Relaxed structures from a DFT study of CH3CH2CH3 adsorbed on Mo(110)

They can include metastable forms and reference structures, such as a clean host or a free molecule. Learned potentials proposed many of the starting structures, and made any amorphous part.

A slab (C3H8Mo64), relaxed in rev-vdW-DF2 with the first 32 atoms held:
75
Lattice="10.9074 0 0 -3.6358 10.2836 0 0 0 25" pbc="T T F"
Mo 0 0 6
Mo 2.727 0 6
Mo 5.454 0 6
Mo 8.181 0 6
Mo -0.909 2.571 6
Mo 1.818 2.571 6
Mo 4.545 2.571 6
Mo 7.272 2.571 6
Mo -1.818 5.142 6
Mo 0.909 5.142 6
Mo 3.636 5.142 6
Mo 6.363 5.142 6
Mo -2.727 7.713 6
Mo 0 7.713 6
Mo 2.727 7.713 6
Mo 5.454 7.713 6
Mo 0.909 1.285 8.226
Mo 3.636 1.285 8.226
Mo 6.363 1.285 8.226
Mo 9.089 1.285 8.226
Mo 0 3.856 8.226
Mo 2.727 3.856 8.226
Mo 5.454 3.856 8.226
Mo 8.181 3.856 8.226
Mo -0.909 6.427 8.226
Mo 1.818 6.427 8.226
Mo 4.545 6.427 8.226
Mo 7.272 6.427 8.226
Mo -1.818 8.998 8.226
Mo 0.909 8.998 8.226
Mo 3.636 8.998 8.226
Mo 6.363 8.998 8.226
Mo 0 0 10.462
Mo 2.727 0.002 10.465
Mo 5.456 0.001 10.466
Mo 8.181 0 10.461
Mo -0.908 2.571 10.461
Mo 1.816 2.571 10.461
Mo 4.545 2.572 10.465
Mo 7.27 2.572 10.468
Mo -1.818 5.14 10.466
Mo 0.91 5.142 10.462
Mo 3.636 5.141 10.461
Mo 6.362 5.142 10.465
Mo 0 7.713 10.466
Mo 2.727 7.712 10.462
Mo 5.453 7.714 10.461
Mo 8.179 7.712 10.465
Mo 0.906 1.286 12.601
Mo 3.627 1.282 12.592
Mo 6.366 1.274 12.599
Mo 9.095 1.282 12.596
Mo 0.006 3.856 12.599
Mo 2.719 3.855 12.597
Mo 5.443 3.864 12.607
Mo 8.192 3.857 12.599
Mo -0.907 6.43 12.6
Mo 1.819 6.426 12.6
Mo 4.543 6.435 12.597
Mo 7.272 6.436 12.592
Mo -1.818 8.998 12.601
Mo 0.907 8.995 12.599
Mo 3.638 8.992 12.598
Mo 6.361 9.001 12.601
H 5.527 3.797 14.958
H 6.531 1.487 15.31
H 8.034 3.599 15.332
H 4.861 1.588 15.934
C 5.949 3.486 15.952
H 7.387 5.134 15.974
C 5.883 1.971 16.071
C 7.359 4.041 16.093
H 5.272 3.96 16.682
H 6.25 1.634 17.053
H 7.787 3.789 17.076

A slab (C3H8Mo64), relaxed in rev-vdW-DF2 with the first 32 atoms held:
75
Lattice="10.9074 0 0 -3.6358 10.2836 0 0 0 25" pbc="T T F"
Mo 0 0 6
Mo 2.727 0 6
Mo 5.454 0 6
Mo 8.181 0 6
Mo -0.909 2.571 6
Mo 1.818 2.571 6
Mo 4.545 2.571 6
Mo 7.272 2.571 6
Mo -1.818 5.142 6
Mo 0.909 5.142 6
Mo 3.636 5.142 6
Mo 6.363 5.142 6
Mo -2.727 7.713 6
Mo 0 7.713 6
Mo 2.727 7.713 6
Mo 5.454 7.713 6
Mo 0.909 1.285 8.226
Mo 3.636 1.285 8.226
Mo 6.363 1.285 8.226
Mo 9.089 1.285 8.226
Mo 0 3.856 8.226
Mo 2.727 3.856 8.226
Mo 5.454 3.856 8.226
Mo 8.181 3.856 8.226
Mo -0.909 6.427 8.226
Mo 1.818 6.427 8.226
Mo 4.545 6.427 8.226
Mo 7.272 6.427 8.226
Mo -1.818 8.998 8.226
Mo 0.909 8.998 8.226
Mo 3.636 8.998 8.226
Mo 6.363 8.998 8.226
Mo 0.002 0.001 10.465
Mo 5.453 0.001 10.462
Mo 8.18 0 10.466
Mo -0.909 2.573 10.466
Mo 1.819 2.571 10.465
Mo 4.544 2.571 10.461
Mo 7.271 2.571 10.462
Mo -1.818 5.142 10.461
Mo 0.91 5.141 10.468
Mo 3.636 5.141 10.465
Mo 6.364 5.141 10.461
Mo -2.727 7.713 10.462
Mo 0 7.713 10.461
Mo 2.725 7.712 10.466
Mo 5.453 7.711 10.465
Mo -0.908 10.282 10.461
Mo 0.908 1.276 12.592
Mo 3.638 1.277 12.597
Mo 6.361 1.287 12.6
Mo 9.087 1.283 12.599
Mo 2.737 3.849 12.608
Mo -0.012 3.855 12.599
Mo 5.462 3.857 12.597
Mo 8.174 3.856 12.598
Mo -0.914 6.431 12.596
Mo 1.815 6.439 12.599
Mo 4.553 6.431 12.592
Mo 7.275 6.426 12.601
Mo -1.816 8.995 12.601
Mo 0.907 9.004 12.598
Mo 3.638 9.001 12.599
Mo 6.362 8.998 12.601
H 2.649 3.905 14.96
H 0.141 4.095 15.33
H 1.642 6.21 15.332
H 0.789 2.555 15.96
C 2.224 4.206 15.956
H 3.309 6.106 15.961
C 0.815 3.647 16.089
C 2.287 5.72 16.09
H 2.901 3.725 16.682
H 0.385 3.889 17.073
H 1.917 6.046 17.075

A slab (C3H8Mo64), relaxed in rev-vdW-DF2 with the first 32 atoms held:
75
Lattice="10.9074 0 0 -3.6358 10.2836 0 0 0 25" pbc="T T F"
Mo 0 0 6
Mo 2.727 0 6
Mo 5.454 0 6
Mo 8.181 0 6
Mo -0.909 2.571 6
Mo 1.818 2.571 6
Mo 4.545 2.571 6
Mo 7.272 2.571 6
Mo -1.818 5.142 6
Mo 0.909 5.142 6
Mo 3.636 5.142 6
Mo 6.363 5.142 6
Mo -2.727 7.713 6
Mo 0 7.713 6
Mo 2.727 7.713 6
Mo 5.454 7.713 6
Mo 0.909 1.285 8.226
Mo 3.636 1.285 8.226
Mo 6.363 1.285 8.226
Mo 9.089 1.285 8.226
Mo 0 3.856 8.226
Mo 2.727 3.856 8.226
Mo 5.454 3.856 8.226
Mo 8.181 3.856 8.226
Mo -0.909 6.427 8.226
Mo 1.818 6.427 8.226
Mo 4.545 6.427 8.226
Mo 7.272 6.427 8.226
Mo -1.818 8.998 8.226
Mo 0.909 8.998 8.226
Mo 3.636 8.998 8.226
Mo 6.363 8.998 8.226
Mo 2.728 0 10.464
Mo 5.454 0 10.46
Mo 8.182 0 10.463
Mo -0.91 2.572 10.464
Mo 1.818 2.571 10.469
Mo 4.545 2.571 10.464
Mo 7.272 2.571 10.459
Mo -1.817 5.141 10.459
Mo 0.908 5.143 10.464
Mo 3.639 5.147 10.47
Mo 6.362 5.141 10.462
Mo -2.727 7.714 10.463
Mo 0 7.713 10.459
Mo 2.726 7.712 10.463
Mo 5.454 7.713 10.468
Mo 7.269 10.28 10.469
Mo 0.912 1.292 12.602
Mo 3.638 1.285 12.599
Mo 6.361 1.287 12.603
Mo 9.088 1.298 12.591
Mo 5.458 3.845 12.592
Mo -0.001 3.858 12.599
Mo 2.724 3.853 12.604
Mo 8.182 3.856 12.604
Mo -0.908 6.427 12.604
Mo 1.807 6.426 12.592
Mo 4.546 6.43 12.621
Mo 7.288 6.414 12.579
Mo -1.803 8.999 12.589
Mo 0.907 9 12.604
Mo 3.62 9.009 12.582
Mo 6.359 8.998 12.627
H 6.669 8.542 14.892
H 5.072 6.382 14.972
H 5.326 9.489 15.644
H 3.798 7.391 15.744
C 4.692 6.781 15.946
C 6.191 8.843 15.861
H 6.949 9.442 16.387
H 4.389 5.901 16.531
C 5.789 7.589 16.631
H 6.676 6.953 16.79
H 5.439 7.888 17.634

A slab (C3H8Mo64), relaxed in rev-vdW-DF2 with the first 32 atoms held:
75
Lattice="10.9074 0 0 -3.6358 10.2836 0 0 0 25" pbc="T T F"
Mo 0 0 6
Mo 2.727 0 6
Mo 5.454 0 6
Mo 8.181 0 6
Mo -0.909 2.571 6
Mo 1.818 2.571 6
Mo 4.545 2.571 6
Mo 7.272 2.571 6
Mo -1.818 5.142 6
Mo 0.909 5.142 6
Mo 3.636 5.142 6
Mo 6.363 5.142 6
Mo -2.727 7.713 6
Mo 0 7.713 6
Mo 2.727 7.713 6
Mo 5.454 7.713 6
Mo 0.909 1.285 8.226
Mo 3.636 1.285 8.226
Mo 6.363 1.285 8.226
Mo 9.089 1.285 8.226
Mo 0 3.856 8.226
Mo 2.727 3.856 8.226
Mo 5.454 3.856 8.226
Mo 8.181 3.856 8.226
Mo -0.909 6.427 8.226
Mo 1.818 6.427 8.226
Mo 4.545 6.427 8.226
Mo 7.272 6.427 8.226
Mo -1.818 8.998 8.226
Mo 0.909 8.998 8.226
Mo 3.636 8.998 8.226
Mo 6.363 8.998 8.226
Mo 2.727 0 10.461
Mo 5.451 0.001 10.463
Mo 8.181 0.001 10.463
Mo 10.904 0.002 10.464
Mo 1.82 2.571 10.463
Mo 4.545 2.571 10.461
Mo 7.275 2.568 10.464
Mo 9.997 2.571 10.465
Mo -1.819 5.144 10.462
Mo 0.906 5.139 10.466
Mo 3.636 5.142 10.464
Mo 6.363 5.141 10.461
Mo -2.726 7.713 10.46
Mo -0.001 7.713 10.463
Mo 2.728 7.715 10.466
Mo 5.455 7.711 10.463
Mo 0.924 1.289 12.585
Mo 3.636 1.286 12.603
Mo 6.351 1.284 12.589
Mo 9.089 1.293 12.637
Mo 0.005 3.866 12.596
Mo 2.73 3.857 12.599
Mo 5.453 3.858 12.601
Mo 8.18 3.871 12.589
Mo -0.91 6.431 12.599
Mo 1.818 6.428 12.604
Mo 4.546 6.424 12.6
Mo 7.271 6.428 12.603
Mo -1.817 8.999 12.601
Mo 0.906 8.999 12.599
Mo 3.63 8.991 12.593
Mo 6.365 8.983 12.588
H 9.601 1.347 14.742
H 7.964 1.056 15.451
C 9.022 1.226 15.71
H 5.83 9.376 15.805
H 8.76 3.381 15.915
C 9.602 0.004 16.41
C 9.183 2.533 16.475
H 10.681 0.129 16.594
H -0.663 2.75 16.667
H 8.666 2.476 17.445
H 5.47 10.127 17.379

A slab (C3H8Mo64), relaxed in rev-vdW-DF2 with the first 32 atoms held:
75
Lattice="10.9074 0 0 -3.6358 10.2836 0 0 0 25" pbc="T T F"
Mo 0 0 6
Mo 2.727 0 6
Mo 5.454 0 6
Mo 8.181 0 6
Mo -0.909 2.571 6
Mo 1.818 2.571 6
Mo 4.545 2.571 6
Mo 7.272 2.571 6
Mo -1.818 5.142 6
Mo 0.909 5.142 6
Mo 3.636 5.142 6
Mo 6.363 5.142 6
Mo -2.727 7.713 6
Mo 0 7.713 6
Mo 2.727 7.713 6
Mo 5.454 7.713 6
Mo 0.909 1.285 8.226
Mo 3.636 1.285 8.226
Mo 6.363 1.285 8.226
Mo 9.089 1.285 8.226
Mo 0 3.856 8.226
Mo 2.727 3.856 8.226
Mo 5.454 3.856 8.226
Mo 8.181 3.856 8.226
Mo -0.909 6.427 8.226
Mo 1.818 6.427 8.226
Mo 4.545 6.427 8.226
Mo 7.272 6.427 8.226
Mo -1.818 8.998 8.226
Mo 0.909 8.998 8.226
Mo 3.636 8.998 8.226
Mo 6.363 8.998 8.226
Mo 0 0.001 10.465
Mo 2.727 0.001 10.464
Mo 5.454 0 10.461
Mo 8.18 0 10.463
Mo -0.907 2.57 10.464
Mo 1.818 2.57 10.464
Mo 4.546 2.569 10.464
Mo 7.273 2.571 10.462
Mo -1.818 5.141 10.462
Mo 0.908 5.143 10.462
Mo 3.635 5.14 10.466
Mo 6.363 5.141 10.464
Mo -2.725 7.712 10.464
Mo 0.001 7.712 10.461
Mo 2.727 7.712 10.463
Mo 5.455 7.715 10.466
Mo 0.905 1.285 12.615
Mo 3.647 1.286 12.597
Mo 6.367 1.286 12.599
Mo 9.082 1.284 12.595
Mo -0.003 3.866 12.594
Mo 2.732 3.863 12.591
Mo 5.458 3.857 12.6
Mo 8.181 3.856 12.601
Mo -0.908 6.427 12.601
Mo 1.817 6.43 12.599
Mo 4.545 6.427 12.602
Mo 7.272 6.426 12.6
Mo -1.816 8.988 12.589
Mo 0.91 8.995 12.598
Mo 3.635 8.998 12.599
Mo 6.36 8.995 12.599
H 0.988 1.25 14.926
H 3.417 1.63 15.517
H 1.679 3.57 15.699
H -0.726 10.251 15.917
C 1.3 1.446 15.989
H -0.005 3.193 16.137
C 2.752 1.028 16.166
C 1.044 2.911 16.317
H 0.634 0.794 16.578
H 3.083 1.189 17.205
H 1.277 3.12 17.372
